Relaxed surfaces of CsBa2Ta2BO9 (P-421m)

Miller indices refer to the conventional cell with roughly a = 5.6 Å, c = 15.1 Å. A slab's termination, or an adsorbate's site, needn't be the most stable one. Unless it was free, the lattice is the bulk crystal's, which may come from another functional.

A (100) slab (4 B, 8 Ba, 4 Cs, 36 O and 8 Ta atoms), relaxed in r2SCAN with the first 24 atoms held:
60
Lattice="5.5605 0 0 0 15.3421 0 0 0 27.5591" pbc="T T F"
Ba 2.78 1.818 12.389
Ta 0 4.404 12.389
O 0 6.169 12.389
Cs 2.78 7.671 12.389
O 0 9.394 12.389
Ta 0 11.163 12.389
O 0 13.505 12.389
Ba 2.78 13.524 12.389
B 0 14.927 12.389
O 4.707 0.213 13.243
O 1.357 3.842 13.746
O 4.199 3.855 13.75
O 1.419 11.487 13.809
O 4.137 11.5 13.813
O 1.927 15.129 14.316
B 2.78 0.415 15.17
Ba 0 1.818 15.17
O 2.78 1.837 15.17
Ta 2.78 4.18 15.17
O 2.78 5.948 15.17
Cs 0 7.671 15.17
O 2.78 9.173 15.17
Ta 2.78 10.938 15.17
Ba 0 13.524 15.17
O 4.109 4.021 8.41
O 3.053 11.953 8.417
O 1.522 0.004 8.657
Cs 5.229 7.123 9.098
B 2.546 0.565 9.334
Ba 5.467 13.504 9.31
Ba 5.422 1.913 9.35
O 2.559 2 9.498
O 2.898 9.147 9.524
O 2.34 5.829 9.637
Ta 2.861 4.117 9.723
Ta 2.805 10.903 9.853
O 3.6 15.25 9.947
O 1.272 11.528 10.847
O 1.135 3.682 11.007
O 4.178 11.538 11.004
O 4.05 3.904 11.192
O 0.829 0.216 11.518
O 3.609 15.126 16.041
O 1.27 11.438 16.367
O 1.398 3.804 16.555
O 3.915 11.66 16.552
O 4.052 3.814 16.712
O 0.82 0.092 17.612
Ta 0.025 4.439 17.706
Ta 0.081 11.225 17.836
O 5.121 9.513 17.922
O 0.118 6.195 18.035
O 5.339 13.342 18.061
Ba 2.687 1.838 18.249
Ba 2.642 13.429 18.209
B 5.326 14.778 18.225
Cs 2.449 8.219 18.461
O 4.303 15.339 18.902
O 0.272 3.389 19.142
O 1.329 11.321 19.15

A (110) slab (6 B, 12 Ba, 6 Cs, 54 O and 12 Ta atoms), relaxed in r2SCAN:
90
Lattice="7.8637 0 0 0 15.3421 0 0 0 28.1756" pbc="T T F"
Ba 7.374 13.141 7.789
O 1.531 14.79 7.94
Ba 0.531 1.829 8.108
O 2.038 3.833 8.385
Cs 7.823 7.757 8.368
O 5.801 11.327 8.369
O 6.479 15.294 8.699
O 1.697 10.046 9.187
B 1.798 14.741 9.263
B 6.035 0.599 9.796
O 5.948 2.025 9.78
O 1.994 13.437 9.862
O 6.137 5.776 9.961
O 1.757 0.496 10.09
Ta 2.016 4.418 10.116
O 1.855 6.201 10.147
O 0.088 3.703 10.175
Ta 5.885 10.972 10.167
Ta 1.96 11.468 10.212
O 7.714 11.85 10.156
O 4.005 3.985 10.295
Ta 5.95 4.045 10.335
O 6.119 9.211 10.343
O 3.891 11.438 10.336
O 5.788 15.335 11.018
Cs 4.014 7.595 11.834
Ba 3.835 1.769 11.942
Ba 3.959 13.573 12.031
Ba 0.153 1.771 12.06
O 2.002 3.736 12.113
O 1.809 11.366 12.135
Ba 7.776 13.601 12.091
O 5.984 3.711 12.207
Cs 0.027 7.584 12.189
O 5.854 11.687 12.155
O 1.982 15.016 12.884
B 2.009 0.316 14.088
O 7.08 0.341 14.088
O 4.669 0.406 14.088
O 2.005 1.725 14.088
O 4.045 3.753 14.088
O 7.856 3.769 14.088
Ta 2.018 4.119 14.088
Ta 5.937 4.313 14.088
O 2.022 5.887 14.088
O 5.923 6.077 14.088
O 1.928 9.184 14.088
O 5.867 9.48 14.088
Ta 1.904 10.946 14.088
Ta 5.86 11.246 14.088
O 0.02 11.633 14.088
O 3.761 11.614 14.088
O 5.827 13.674 14.088
B 5.853 15.083 14.088
O 1.982 15.016 15.291
O 5.984 3.711 15.968
Cs 0.027 7.584 15.987
O 1.809 11.366 16.041
O 5.854 11.687 16.021
Ba 0.153 1.771 16.115
O 2.002 3.736 16.063
Ba 3.959 13.573 16.144
Ba 7.776 13.601 16.085
Ba 3.835 1.769 16.233
Cs 4.014 7.595 16.342
O 5.788 15.335 17.157
Ta 5.95 4.045 17.841
O 6.119 9.211 17.833
O 3.891 11.438 17.84
O 4.005 3.985 17.881
O 0.088 3.703 18.001
O 1.855 6.201 18.029
Ta 5.885 10.972 18.009
Ta 1.96 11.468 17.963
O 7.714 11.85 18.019
O 1.757 0.496 18.086
Ta 2.016 4.418 18.059
O 6.137 5.776 18.215
O 1.994 13.437 18.314
B 6.035 0.599 18.38
O 5.948 2.025 18.395
B 1.798 14.741 18.912
O 1.697 10.046 18.989
O 6.479 15.294 19.477
O 2.038 3.833 19.79
Cs 7.823 7.757 19.808
O 5.801 11.327 19.807
Ba 0.531 1.829 20.068
O 1.531 14.79 20.236
Ba 7.374 13.141 20.386

A (112) slab (6 B, 12 Ba, 6 Cs, 54 O and 12 Ta atoms), relaxed in r2SCAN with the first 40 atoms held:
90
Lattice="7.8637 0 0 0 17.24 0 0 0 28.1457" pbc="T T F"
Ba 0 11.684 11.94
Ba 3.932 11.684 11.94
O 5.898 7.534 12.022
O 5.898 16.256 12.074
O 1.966 16.453 12.175
B 5.898 8.8 12.671
O 1.966 4.861 12.815
O 1.966 13.507 12.821
O 5.898 4.823 12.888
O 5.898 13.464 12.906
O 4.691 9.359 12.958
O 7.105 9.359 12.958
B 1.966 9.539 13.05
O 5.898 1.886 13.546
O 1.966 2.083 13.646
O 1.966 10.805 13.699
Ba 0 6.655 13.781
Ba 3.932 6.655 13.781
O 1.966 8.429 13.837
Ta 5.898 3.457 14.351
Ta 1.966 3.657 14.453
O 3.979 3.957 14.607
O 7.816 3.957 14.607
O 3.973 12.6 14.619
O 7.823 12.6 14.619
Cs 0 16.893 14.61
Cs 3.932 16.893 14.61
Ta 1.966 12.889 14.767
Ta 5.898 13.089 14.869
O 5.898 7.737 15.188
Ba 0 9.891 15.439
Ba 3.932 9.891 15.439
O 1.966 5.741 15.521
O 1.966 14.463 15.573
O 5.898 14.659 15.674
B 1.966 7.006 16.17
O 5.898 3.067 16.314
O 5.898 11.713 16.32
O 1.966 3.03 16.387
O 1.966 11.67 16.405
O 5.898 6.664 9.45
O 1.966 6.819 9.667
O 4.693 10.885 9.666
O 7.103 10.885 9.666
B 5.898 11.493 9.728
O 1.966 3.754 9.958
Ba 3.979 8.278 10.041
Ba 7.816 8.278 10.041
O 5.898 3.795 10.156
O 5.898 12.876 10.27
Ta 1.966 5.315 10.816
Ta 5.898 5.437 10.863
O 0.102 14.595 10.962
O 3.83 14.595 10.962
Cs 3.938 1.927 11.086
Cs 7.857 1.928 11.086
O 0.033 5.711 11.184
O 3.899 5.712 11.184
Ta 5.898 14.577 11.373
Ta 1.966 14.841 11.498
O 1.966 9.605 11.674
B 5.897 7.605 16.537
O 0.763 7.506 16.581
O 3.168 7.508 16.58
O 1.956 0.171 17.045
O 5.895 6.335 17.076
O 5.898 8.748 17.328
Ba 0.036 4.987 17.416
Ba 3.89 4.99 17.418
Ta 1.962 1.794 17.754
Ta 5.893 2.22 18.048
O 0.003 10.925 18.047
O 3.931 10.926 18.048
O 5.903 0.434 18.061
O 0.162 2.213 18.323
O 3.771 2.206 18.318
Cs 0.005 14.864 18.266
Cs 3.924 14.859 18.264
Ta 1.966 11.287 18.391
Ta 5.899 11.268 18.383
O 5.899 12.921 19.045
O 5.895 3.832 19.131
O 1.965 12.849 19.247
Ba 4.074 8.376 19.273
Ba 7.725 8.376 19.272
O 1.968 9.753 19.496
B 5.897 5.241 19.689
O 4.676 5.797 19.783
O 7.119 5.797 19.782
O 5.899 10.065 19.816

A (111) slab (6 B, 12 Ba, 6 Cs, 54 O and 12 Ta atoms), relaxed in r2SCAN with the first 30 atoms held:
90
Lattice="7.8637 0 0 3.9319 15.8379 0 0 0 27.0604" pbc="T T F"
O 5.898 7.422 11.999
O 1.966 7.636 12.054
Ba 3.932 15.647 12.077
Ba 7.864 15.647 12.077
O 5.898 13.491 12.308
Ta 5.898 9.132 12.437
O 1.966 1.781 12.534
Ta 9.83 9.349 12.493
O 5.898 1.758 12.625
O 3.979 9.676 12.576
O 7.816 9.676 12.576
O 9.83 11.618 13.074
B 9.83 12.995 13.427
Cs 3.932 5.479 13.53
Cs 7.864 5.479 13.53
O 8.623 13.604 13.583
O 11.037 13.604 13.583
B 5.898 13.8 13.633
O 5.898 15.178 13.986
O 5.898 9.185 14.438
O 3.973 1.294 14.487
O 7.823 1.294 14.487
O 9.83 9.165 14.517
Ta 1.966 1.608 14.568
Ta 5.898 1.826 14.623
O 5.898 12.892 14.647
O 1.966 3.321 15.007
Ba 3.932 11.148 14.983
Ba 7.864 11.148 14.983
O 5.898 3.535 15.062
O 5.898 9.049 7.855
Ba 4.032 0.883 8.317
Ba 7.763 0.883 8.317
O 9.83 14.871 8.269
O 9.83 8.364 8.478
O 3.79 10.744 8.585
O 8.005 10.744 8.585
O 5.898 2.631 8.818
Ta 9.83 10.09 8.81
Ta 5.898 10.545 8.777
O 1.966 2.291 8.911
O 5.898 12.585 9.114
B 5.898 14.009 9.428
O 4.705 14.617 9.64
O 7.09 14.617 9.64
B 9.83 14.838 9.617
Cs 3.969 6.397 9.719
Cs 7.827 6.397 9.719
O 5.898 0.274 10.271
O 9.83 13.763 10.485
O 5.898 10.096 10.605
O 3.91 2.243 10.74
O 7.885 2.243 10.74
Ta 5.898 2.642 10.706
Ta 1.966 2.743 10.742
O 9.83 10.22 10.666
O 1.966 4.528 10.947
Ba 3.909 12.279 11.048
Ba 7.886 12.279 11.048
O 5.898 4.389 11.136
O 5.898 6.577 15.968
Ba 3.958 14.508 16.017
Ba 7.838 14.508 16.017
O 1.966 6.429 16.114
Ta 9.83 8.213 16.306
O 3.897 8.732 16.321
O 7.899 8.732 16.321
O 1.966 0.735 16.399
O 5.898 0.811 16.43
Ta 5.898 8.328 16.395
O 9.83 12.615 16.415
O 5.898 10.62 16.836
B 5.898 11.974 17.25
Cs 3.984 4.578 17.362
Cs 7.811 4.578 17.362
O 4.681 12.526 17.46
O 7.115 12.526 17.46
B 9.83 12.851 17.79
O 9.83 8.702 18.142
O 9.83 14.263 18.109
Ta 5.898 0.449 18.291
Ta 1.966 0.922 18.251
O 5.898 8.36 18.264
O 0.146 0.266 18.483
O 3.785 0.266 18.483
O 1.966 2.653 18.557
Ba 3.925 10.188 18.684
Ba 7.87 10.188 18.684
O 9.83 11.88 18.723
O 5.898 1.989 19.152
